Relaxed surfaces of W2P2O11 (Pnma)

Miller indices refer to the conventional cell with roughly a = 11.0 Å, b = 6.3 Å, c = 12.0 Å. A slab's termination, or an adsorbate's site, needn't be the most stable one. Unless it was free, the lattice is the bulk crystal's, which may come from another functional.

A (101) slab (88 O, 16 P and 16 W atoms), relaxed in r2SCAN+rVV10 with the first 60 atoms held:
120
Lattice="6.3157 0 0 0 16.2905 0 0 0 31.2391" pbc="T T F"
O 1.579 7.057 11.647
O 4.737 2.108 11.748
O 4.737 6.263 11.685
O 1.579 2.113 12.025
P 4.737 14.549 12.554
O 4.737 16.111 12.64
P 4.737 1.359 13.026
P 4.737 9.485 13.044
O 1.579 12.216 13.133
P 1.579 7.005 13.211
O 3.509 10.338 13.328
O 5.965 10.338 13.328
O 3.517 14.046 13.304
O 5.956 14.046 13.304
W 4.737 5.984 13.437
O 1.579 16.005 13.427
O 4.737 4.293 13.558
O 0.359 6.215 13.646
O 2.798 6.215 13.646
W 1.579 10.503 13.604
W 1.579 14.235 13.552
O 4.737 8.146 13.678
O 1.579 8.422 13.708
O 3.509 1.568 13.901
O 5.965 1.568 13.901
W 1.579 1.829 14.089
O 1.579 3.496 14.361
O 1.579 13.967 15.226
O 1.579 10.628 15.289
O 4.737 6.226 15.484
O 1.579 1.21 15.755
O 4.737 13.098 15.95
O 4.737 9.759 16.013
O 4.737 3.939 16.878
W 4.737 5.607 17.15
O 0.351 5.867 17.338
O 2.807 5.867 17.338
O 4.737 15.305 17.531
O 3.517 1.221 17.593
O 5.956 1.221 17.593
W 4.737 13.223 17.635
O 1.579 15.58 17.561
O 1.579 3.142 17.681
W 4.737 9.492 17.687
W 1.579 1.452 17.802
O 4.737 7.722 17.812
O 0.359 9.68 17.935
O 2.798 9.68 17.935
O 0.351 13.388 17.911
O 2.807 13.388 17.911
P 4.737 0.43 18.028
O 4.737 11.51 18.106
P 1.579 6.077 18.213
P 1.579 14.242 18.195
O 1.579 7.615 18.599
P 1.579 9.178 18.685
O 4.737 5.322 19.214
O 1.579 5.328 19.492
O 4.737 0.379 19.592
O 1.579 1.173 19.554
O 4.737 14.885 7.335
O 4.737 2.219 7.897
O 4.737 5.606 7.857
O 4.737 12.643 8.813
W 4.737 14.349 8.945
O 1.579 11.736 9.154
O 0.357 14.668 9.233
O 2.801 14.668 9.233
O 1.579 8.06 9.375
O 3.494 9.928 9.392
O 5.98 9.928 9.392
W 4.737 5.692 9.541
O 4.737 7.772 9.458
W 4.737 1.931 9.562
O 4.737 0.188 9.695
W 1.579 10.137 9.692
O 0.361 2.17 9.821
O 2.797 2.17 9.821
O 0.361 5.89 9.809
O 2.797 5.89 9.809
P 4.737 9.195 9.891
O 4.737 4.006 10.002
P 1.579 6.733 10.095
P 1.579 14.861 10.098
O 1.579 0.114 10.558
P 1.579 1.668 10.582
O 4.737 14.15 11.128
O 1.579 10.124 11.417
O 1.579 14.103 11.385
O 4.737 9.287 11.45
O 4.737 13.602 19.822
O 1.579 14.439 19.789
O 4.737 9.624 19.854
O 1.579 9.576 20.111
P 4.737 5.768 20.657
O 4.737 7.322 20.682
P 4.737 0.703 21.144
P 4.737 8.866 21.141
O 1.579 3.43 21.237
P 1.579 14.531 21.348
O 3.519 1.546 21.431
O 5.954 1.546 21.431
O 3.519 5.266 21.419
O 5.955 5.266 21.419
O 1.579 7.247 21.544
W 4.737 13.59 21.547
W 1.579 1.743 21.698
W 1.579 5.505 21.677
O 0.336 13.798 21.847
O 2.822 13.798 21.847
O 1.579 15.954 21.781
O 4.737 15.666 21.864
O 3.515 9.058 22.006
O 5.959 9.058 22.006
O 4.737 11.99 22.085
W 1.579 9.378 22.294
O 1.579 11.083 22.426
O 1.579 5.217 23.342
O 1.579 1.83 23.382
O 1.579 8.842 23.904

A (001) slab (44 O, 8 P and 8 W atoms), relaxed in r2SCAN+rVV10:
60
Lattice="6.3157 0 0 0 11.006 0 0 0 29.1213" pbc="T T F"
O 4.737 10.537 7.191
W 4.737 0.009 8.813
O 0.347 0.357 8.771
O 2.811 0.357 8.771
P 1.579 0.47 9.664
O 4.737 6.814 9.699
O 4.737 9.623 9.823
O 4.737 1.707 10.025
O 1.579 1.769 10.404
O 1.579 10.257 10.616
O 1.579 4.461 10.915
O 0.346 8.155 11.11
O 2.812 8.155 11.11
W 4.737 7.667 11.166
P 4.737 2.034 11.507
P 1.579 8.92 11.537
O 3.521 2.818 11.955
O 5.953 2.818 11.955
W 1.579 3.133 11.957
O 4.737 0.638 12.227
O 4.737 6.428 12.328
O 4.737 9.235 12.71
O 1.579 9.442 12.93
O 1.579 1.214 12.978
O 1.579 6.608 13.436
P 4.737 10.545 13.4
O 1.579 3.909 13.552
W 1.579 0.077 14.339
O 3.521 10.824 14.267
O 5.953 10.824 14.267
W 1.579 5.58 14.782
O 3.521 5.321 14.854
O 5.953 5.321 14.854
O 1.579 9.412 15.57
O 1.579 1.105 15.685
P 4.737 5.042 15.721
O 1.579 6.717 16.143
O 1.579 3.939 16.191
O 4.737 3.732 16.411
O 4.737 0.925 16.793
O 4.737 6.141 16.894
O 3.521 8.321 17.166
O 5.953 8.321 17.166
W 1.579 8.636 17.164
P 1.579 3.417 17.584
P 4.737 7.537 17.614
W 4.737 2.164 17.955
O 0.346 2.652 18.011
O 2.812 2.652 18.011
O 1.579 9.964 18.206
O 1.579 4.754 18.506
O 1.579 7.272 18.717
O 4.737 7.21 19.096
O 4.737 4.12 19.298
O 4.737 1.311 19.423
P 1.579 5.973 19.458
W 4.737 5.512 20.308
O 0.347 5.86 20.35
O 2.811 5.86 20.35
O 4.737 5.034 21.93

A (010) slab (88 O, 16 P and 16 W atoms), relaxed in r2SCAN+rVV10 with the first 52 atoms held:
120
Lattice="11.006 0 0 0 12.0104 0 0 0 26.6695" pbc="T T F"
O 6.581 0.687 11.756
O 0.673 0.86 11.756
O 9.237 1.246 11.756
P 10.56 1.954 11.756
P 5.057 4.051 11.756
O 3.734 4.759 11.756
O 6.176 5.145 11.756
O 1.078 5.318 11.756
P 7.5 6.019 11.756
W 2.405 6.364 11.756
O 7.064 7.434 11.756
O 4.321 7.476 11.756
O 9.875 7.822 11.756
O 1.595 7.946 11.756
W 5.425 8.865 11.756
W 10.928 9.15 11.756
O 7.098 10.07 11.756
O 4.372 10.193 11.756
O 9.824 10.54 11.756
O 1.561 10.581 11.756
W 7.908 11.651 11.756
P 1.997 11.997 11.756
O 2.784 0.424 12.984
O 10.774 2.831 12.975
O 5.271 3.174 12.975
O 8.287 5.582 12.984
O 2.719 6.429 13.686
O 5.735 8.836 13.694
O 0.232 9.179 13.694
O 8.222 11.587 13.686
P 9.009 0.013 14.914
W 3.098 0.359 14.914
O 9.445 1.429 14.914
O 1.182 1.471 14.914
O 6.634 1.817 14.914
O 3.908 1.94 14.914
W 0.078 2.86 14.914
W 5.581 3.145 14.914
O 9.411 4.065 14.914
O 1.131 4.188 14.914
O 6.685 4.534 14.914
O 3.942 4.576 14.914
W 8.601 5.646 14.914
P 3.506 5.992 14.914
O 9.928 6.692 14.914
O 4.83 6.865 14.914
O 7.272 7.251 14.914
P 5.949 7.959 14.914
P 0.446 10.056 14.914
O 1.769 10.765 14.914
O 10.333 11.15 14.914
O 4.425 11.323 14.914
O 3.178 0.536 7.312
O 8.681 5.47 7.312
O 5.629 8.666 7.289
O 0.126 9.35 7.289
O 5.041 2.442 7.481
O 10.544 3.563 7.481
O 2.577 7.274 7.485
O 8.08 10.741 7.485
O 9.036 1.07 7.964
O 3.533 4.936 7.964
O 0.624 1.386 8.349
O 6.127 4.619 8.349
P 3.259 6.457 8.458
P 8.762 11.559 8.458
P 5.797 8.017 8.566
P 0.294 9.999 8.566
W 2.208 0.662 8.683
W 9.944 2.542 8.666
W 4.441 3.463 8.666
W 7.711 5.343 8.683
O 7.103 7.131 8.745
O 1.6 10.884 8.745
O 4.725 6.857 8.91
O 10.228 11.159 8.91
O 2.976 2.495 9.114
O 8.479 3.51 9.114
O 2.59 6.253 9.838
O 5.738 8.888 9.843
O 0.235 9.127 9.843
O 8.093 11.763 9.838
O 10.746 2.764 10.45
O 5.243 3.241 10.45
O 2.823 0.411 10.535
O 8.326 5.595 10.535
O 2.68 6.416 16.134
O 8.183 11.6 16.134
O 5.763 8.77 16.22
O 0.26 9.246 16.22
O 2.913 0.247 16.832
O 10.772 2.883 16.826
O 5.269 3.122 16.826
O 8.416 5.758 16.832
O 2.527 8.501 17.556
O 8.03 9.515 17.556
O 0.778 0.852 17.759
O 6.281 5.153 17.759
O 9.406 1.126 17.925
O 3.903 4.879 17.925
W 3.295 6.667 17.986
W 6.565 8.547 18.004
W 1.062 9.468 18.004
W 8.798 11.349 17.986
P 10.712 2.012 18.104
P 5.209 3.993 18.104
P 2.244 0.451 18.212
P 7.747 5.554 18.212
O 4.879 7.391 18.32
O 10.382 10.624 18.32
O 7.474 7.075 18.705
O 1.971 10.941 18.705
O 2.926 1.269 19.185
O 8.429 4.736 19.185
O 0.462 8.447 19.189
O 5.965 9.569 19.189
O 10.88 2.66 19.381
O 5.377 3.345 19.381
O 2.325 6.541 19.358
O 7.828 11.475 19.358

A (111) slab (132 O, 24 P and 24 W atoms), relaxed in r2SCAN+rVV10 with the first 110 atoms held:
180
Lattice="12.6894 0 0 3.1434 13.2006 0 0 0 32.3499" pbc="T T F"
P 2.744 10.762 11.828
O 14.463 11.989 11.775
O 12.667 2.753 11.977
O 10.505 5.766 11.999
O 12.021 12.38 11.97
O 10.55 1.054 12.323
O 4.105 6.55 12.321
O 14.641 9.57 12.33
O 8.156 4.45 12.362
O 10.085 10.538 12.354
O 5.732 13.137 12.35
O 6.547 6.953 12.489
O 1.721 5.184 12.64
O 5.964 2.807 12.687
O 12.494 7.919 12.679
O 3.891 11.134 12.721
O 7.939 8.999 12.755
O 9.637 13.035 13.21
O 10.52 3.459 13.402
P 7.517 7.718 13.45
W 10.788 11.809 13.377
O 0.239 0.526 13.582
O 4.025 4.127 13.611
W 11.971 2.018 13.659
W 9.818 5.065 13.691
W 2.872 5.862 13.675
W 13.407 8.91 13.707
O 8.664 6.8 13.755
O 12.45 10.402 13.783
P 5.172 3.209 13.916
O 2.169 7.468 13.964
W 5.045 12.319 13.989
O 6.196 11.093 14.156
O 4.75 1.929 14.611
O 11.941 12.994 14.645
O 12.885 3.009 14.687
O 10.969 5.743 14.726
O 6.725 8.121 14.679
O 6.143 3.974 14.877
O 2.604 0.39 15.012
O 10.737 1.358 15.036
O 8.584 4.377 15.045
O 4.534 6.478 15.004
O 14.829 9.873 15.043
O 10.1 10.991 15.016
O 2.184 5.161 15.367
O 12.712 8.174 15.389
O 3.811 11.748 15.396
P 9.945 0.165 15.538
O 14.059 12.139 15.591
P 7.291 4.495 15.839
P 15.207 11.071 15.828
O 2.634 2.781 16.121
W 5.491 7.514 16.08
O 6.912 5.873 16.229
O 4.578 8.94 16.155
O 8.112 12.915 16.195
W 4.055 1.141 16.269
P 2.255 4.159 16.511
P 10.171 10.784 16.522
P 12.29 8.489 16.812
O 11.32 9.716 16.759
O 9.523 0.48 16.961
O 7.362 3.493 16.983
O 8.878 10.107 16.954
O 5.012 2.177 17.346
O 13.651 4.277 17.305
O 11.498 7.297 17.314
O 6.942 8.264 17.338
O 2.589 10.864 17.334
O 10.55 11.982 17.307
O 3.403 4.68 17.473
O 11.267 2.911 17.624
O 2.821 0.534 17.671
O 9.351 5.646 17.663
O 4.796 6.726 17.738
O 13.437 8.861 17.705
O 6.494 10.762 18.194
O 7.377 1.186 18.386
P 4.374 5.445 18.434
W 7.645 9.536 18.361
O 0.882 1.854 18.595
O 12.929 11.453 18.566
W 11.971 12.945 18.643
W 6.674 2.792 18.675
W 12.418 3.589 18.659
O 5.521 4.527 18.739
W 10.264 6.637 18.691
O 9.307 8.129 18.767
P 2.029 0.936 18.9
O 11.715 5.195 18.948
W 14.591 10.046 18.973
O 3.052 8.82 19.14
O 8.798 10.721 19.629
O 4.75 12.856 19.595
O 9.741 0.735 19.671
O 7.825 3.47 19.71
O 3.582 5.848 19.663
O 2.999 1.701 19.861
O 5.441 2.104 20.029
O 1.39 4.205 19.988
O 11.685 7.6 20.027
O 6.957 8.718 20
O 15.293 11.317 19.996
O 10.737 12.285 20.02
O 11.73 2.888 20.351
O 9.569 5.901 20.373
O 13.357 9.475 20.38
P 9.945 11.093 20.522
O 10.916 9.866 20.575
O 11.121 1.087 7.386
O 5.826 8.573 7.548
O 8.876 5.324 7.665
O 4.438 11.383 7.695
P 8.152 5.55 8.893
O 7.027 6.613 8.894
W 11.108 1.452 9.036
O 9.914 2.65 9.205
W 6.209 8.41 9.178
W 4.374 11.685 9.348
O 12.605 2.522 9.488
O 3.188 12.979 9.473
O 7.556 4.259 9.588
O 11.593 6.083 9.687
O 5.563 9.981 9.78
O 9.899 10.458 9.866
O 5.893 12.668 9.914
O 10.124 0.044 10.025
O 7.899 8.835 9.963
O 9.019 6.147 10.134
O 5.111 7.4 10.393
O 3.176 10.477 10.389
O 1.735 3.977 10.455
P 10.508 6.362 10.594
P 0.865 2.845 10.689
O 1.651 1.458 10.765
O 4.229 1.285 10.927
O 10.386 7.976 10.949
P 2.939 0.62 11.01
W 9.279 9.396 11.02
O 7.891 2.005 11.072
O 5.675 5.023 11.152
W 7.157 3.516 11.292
P 13.323 13.051 11.534
P 5.374 6.423 11.55
P 4.172 2.231 20.8
P 12.055 8.803 20.816
W 2.389 5.138 21.057
O 3.871 3.631 21.198
O 1.655 6.65 21.278
P 6.607 8.034 21.34
W 3.411 12.458 21.33
O 11.849 0.679 21.401
O 5.317 7.369 21.423
O 7.895 7.196 21.585
P 8.681 5.809 21.661
P 11.727 2.293 21.755
O 7.811 4.677 21.895
O 4.435 1.255 21.957
O 9.514 11.378 21.96
O 13.217 2.508 22.216
O 12.112 8.611 22.325
O 6.796 9.187 22.436
O 4.79 13.02 22.387
O 2.791 11.397 22.483
O 7.127 11.874 22.57
O 10.642 2.571 22.663
O 1.99 4.395 22.761
O 9.63 6.132 22.862
O 9.501 8.876 22.876
W 8.315 10.169 23.001
O 12.321 6.004 23.145
W 3.337 0.244 23.172
W 11.128 7.203 23.314
O 2.519 2.041 23.456
P 1.394 3.105 23.456
O 13.359 3.33 24.685
O 8.252 10.472 24.655
O 3.72 0.081 24.802
O 11.114 7.567 24.964

A (111) slab (220 O, 40 P and 40 W atoms), relaxed in r2SCAN+rVV10 with the first 110 atoms held:
300
Lattice="12.6894 0 0 3.1434 13.2006 0 0 0 42.3177" pbc="T T F"
P 12.29 8.489 16.812
O 11.32 9.716 16.759
O 9.523 0.48 16.961
O 7.362 3.493 16.983
O 8.878 10.107 16.954
O 5.012 2.177 17.346
O 13.651 4.277 17.305
O 11.498 7.297 17.314
O 6.942 8.264 17.338
O 2.589 10.864 17.334
O 10.55 11.982 17.307
O 3.403 4.68 17.473
O 11.267 2.911 17.624
O 2.821 0.534 17.671
O 9.351 5.646 17.663
O 4.796 6.726 17.738
O 13.437 8.861 17.705
O 6.494 10.762 18.194
O 7.377 1.186 18.386
P 4.374 5.445 18.434
W 7.645 9.536 18.361
O 0.882 1.854 18.595
O 12.929 11.453 18.566
W 11.971 12.945 18.643
W 6.674 2.792 18.675
W 12.418 3.589 18.659
O 5.521 4.527 18.739
W 10.264 6.637 18.691
O 9.307 8.129 18.767
P 2.029 0.936 18.9
O 11.715 5.195 18.948
W 14.591 10.046 18.973
O 3.052 8.82 19.14
O 8.798 10.721 19.629
O 4.75 12.856 19.595
O 9.741 0.735 19.671
O 7.825 3.47 19.71
O 3.582 5.848 19.663
O 2.999 1.701 19.861
O 5.441 2.104 20.029
O 1.39 4.205 19.988
O 11.685 7.6 20.027
O 6.957 8.718 20
O 15.293 11.317 19.996
O 10.737 12.285 20.02
O 11.73 2.888 20.351
O 9.569 5.901 20.373
O 13.357 9.475 20.38
P 9.945 11.093 20.522
O 10.916 9.866 20.575
P 4.148 2.222 20.823
P 12.064 8.798 20.812
O 12.18 0.508 21.105
W 2.348 5.241 21.064
O 14.124 6.666 21.139
O 3.769 3.6 21.213
O 4.968 10.642 21.179
W 4.055 12.068 21.253
P 11.801 1.886 21.495
P 7.028 8.511 21.506
O 8.176 7.443 21.743
P 9.147 6.216 21.796
O 5.735 7.834 21.938
O 9.523 11.407 21.945
O 4.219 1.22 21.967
O 10.508 2.004 22.289
O 8.355 5.023 22.298
O 3.799 5.991 22.322
O 12.135 8.591 22.318
O 7.407 9.709 22.291
O 5.012 13.104 22.33
O 12.949 2.407 22.457
O 8.123 0.638 22.608
O 6.207 3.373 22.647
O 1.652 4.452 22.722
O 10.294 6.587 22.689
O 2.821 11.461 22.654
O 3.35 8.489 23.178
W 4.501 7.263 23.345
P 1.23 3.172 23.418
O 7.377 12.114 23.369
W 9.274 1.316 23.643
O 9.785 9.18 23.55
W 8.828 10.672 23.627
O 13.571 12.782 23.579
W 3.531 0.519 23.659
O 2.378 2.254 23.723
W 7.121 4.363 23.675
O 6.163 5.855 23.751
O 8.572 2.922 23.932
P 14.718 11.864 23.884
W 11.447 7.773 23.957
O 12.598 6.547 24.124
O 13.128 3.575 24.647
O 5.655 8.448 24.613
O 14.296 10.583 24.579
O 4.682 1.197 24.694
O 9.741 11.663 24.655
O 15.689 12.628 24.845
O 10.936 1.931 24.972
O 8.542 5.327 25.011
O 3.814 6.445 24.983
O 12.15 9.044 24.98
O 7.594 10.012 25.004
O 5.441 13.032 25.012
O 8.587 0.615 25.335
O 6.425 3.628 25.357
O 10.214 7.202 25.364
P 6.802 8.82 25.506
O 7.772 7.593 25.558
O 11.365 1.137 7.587
O 8.504 6.156 7.766
O 4.637 11.328 8.013
O 6.447 8.587 8.371
P 8.384 5.865 9.178
W 11.506 1.335 9.257
O 13.122 2.377 9.533
O 7.587 4.566 9.56
O 10.392 2.556 9.676
W 4.587 11.677 9.652
O 11.173 10.123 9.817
O 3.397 13.001 9.812
O 9.793 5.535 9.894
W 6.715 8.68 10.022
O 8.427 9.682 9.987
O 6.085 12.81 10.004
O 7.79 6.992 10.093
O 13.496 13.065 10.063
O 12.244 6.167 10.226
O 5.751 10.19 10.398
O 3.184 10.51 10.468
O 7.267 2.105 10.651
O 2.102 3.894 10.73
O 5.269 7.495 10.657
P 1.177 2.786 10.837
P 10.909 6.191 10.775
W 10.007 9.474 10.84
O 5.399 4.936 10.913
O 10.295 7.691 10.967
W 7.029 3.692 11.166
P 3.167 0.528 11.278
O 4.442 1.22 11.315
O 1.876 1.423 11.32
P 5.135 6.274 11.561
P 13.384 12.968 11.572
O 12.722 2.825 11.936
P 2.741 10.683 11.919
O 11.987 12.439 11.975
O 8.403 4.187 12.117
O 14.371 11.835 12.072
O 10.709 5.633 12.199
O 3.751 6.353 12.174
O 7.417 8.541 12.202
O 10.59 1.019 12.296
O 14.663 9.429 12.303
O 10.155 10.448 12.38
O 6.005 12.736 12.451
O 6.203 6.376 12.731
O 12.374 8.009 12.688
O 6.017 3.179 12.818
O 3.901 11.033 12.801
O 1.321 5.181 12.911
P 7.294 7.465 13.248
O 9.619 12.953 13.205
O 0.374 0.531 13.423
O 8.541 6.651 13.485
W 10.888 11.882 13.473
W 12.104 2.021 13.558
O 10.546 3.353 13.593
O 3.827 4.099 13.644
W 9.756 4.947 13.708
W 2.667 5.796 13.698
W 13.399 8.896 13.707
O 12.491 10.446 13.77
P 5.053 3.281 13.972
O 2.092 7.468 13.984
W 5.059 12.269 14.056
O 4.716 1.907 14.544
O 6.05 10.978 14.507
O 6.704 8.007 14.554
O 11.92 13.071 14.637
O 12.994 2.922 14.682
O 8.259 4.248 14.806
O 10.656 5.683 14.934
O 2.585 0.388 15.041
O 10.924 1.153 15.014
O 4.45 6.516 14.99
O 14.859 9.844 15.028
O 10.143 11.011 15.025
O 5.782 4.02 15.158
O 2.147 5.2 15.445
O 12.683 8.186 15.381
O 3.611 11.92 15.37
P 9.99 0.13 15.561
O 13.814 11.932 15.674
P 7.15 4.474 15.828
P 15.143 11.061 15.831
W 5.485 7.499 16.031
O 2.653 2.793 16.112
O 4.633 8.963 16.133
O 6.928 5.886 16.228
O 8.128 12.931 16.165
W 4.056 1.146 16.256
P 2.259 4.154 16.537
P 10.173 10.774 16.545
P 8.919 6.535 25.773
P 4.144 13.155 25.781
W 11.892 2.962 26.062
O 12.164 11.423 26.09
O 0.606 1.315 26.206
O 10.964 4.378 26.153
O 14.459 8.346 26.185
W 13.607 9.81 26.287
P 3.949 6.248 26.487
P 11.942 12.835 26.49
O 5.278 5.377 26.644
P 5.958 3.978 26.757
O 2.792 5.388 26.948
O 6.409 9.122 26.937
O 4.256 12.108 26.873
O 10.167 0.088 27.159
O 5.024 2.955 27.304
O 13.364 3.72 27.277
O 8.949 6.297 27.293
O 4.233 7.464 27.29
O 14.642 10.793 27.328
O 8.436 11.625 27.384
O 10.833 13.061 27.512
O 2.954 1.186 27.636
O 7.171 4.238 27.68
O 11.232 2.201 27.774
O 13.042 6.331 27.81
O 12.388 9.302 27.763
P 10.895 0.828 28.346
W 1.344 5.039 28.262
O 4.311 9.84 28.334
O 6.601 6.863 28.548
W 5.693 8.413 28.61
W 3.736 11.512 28.62
W 9.336 12.362 28.61
O 12.121 0.009 28.673
O 5.403 0.755 28.725
W 3.845 2.087 28.76
W 8.204 5.427 28.845
O 10.551 10.658 28.833
O 2.886 3.578 28.895
O 9.473 4.356 29.113
P 11.798 9.844 29.07
O 5.082 12.128 29.407
O 9.931 0.929 29.5
O 2.502 6.276 29.517
O 6.718 9.3 29.63
O 12.889 10.932 29.587
O 13.087 4.573 29.867
O 8.937 6.861 29.938
O 5.359 3.09 30.022
O 4.429 7.88 30.015
O 11.675 8.768 30.116
O 2.651 10.956 30.144
O 8.383 11.676 30.118
O 4.721 5.474 30.246
O 10.689 13.122 30.2
O 7.105 4.87 30.342
O 3.227 1.283 30.382
P 3.662 6.626 30.399
P 5.708 4.341 30.745
P 13.957 11.035 30.756
O 1.384 2.685 30.998
O 11.507 2.888 31.003
P 12.782 3.58 31.04
W 8.92 0.416 31.151
O 8.797 9.618 31.351
O 13.693 12.373 31.405
P 2.082 1.322 31.481
W 9.085 7.835 31.478
P 8.183 11.118 31.543
O 1.157 0.214 31.588
O 8.681 2.003 31.667
O 13.823 9.814 31.66
O 3.219 6.798 31.85
O 13.341 7.119 31.919
O 6.847 11.142 32.092
O 11.302 10.317 32.225
O 5.596 4.243 32.255
O 13.007 4.499 32.314
O 10.665 7.627 32.331
W 12.377 8.629 32.296
O 9.299 11.774 32.424
O 3.006 4.307 32.506
O 7.919 7.185 32.501
O 5.556 1.552 32.642
W 1.816 5.632 32.666
O 2.826 1.731 32.785
O 11.505 12.743 32.758
W 4.442 2.773 33.061
P 10.708 11.444 33.14
O 12.645 8.722 33.947
O 1.766 5.981 34.305
O 10.588 11.153 34.552
O 4.583 2.971 34.731
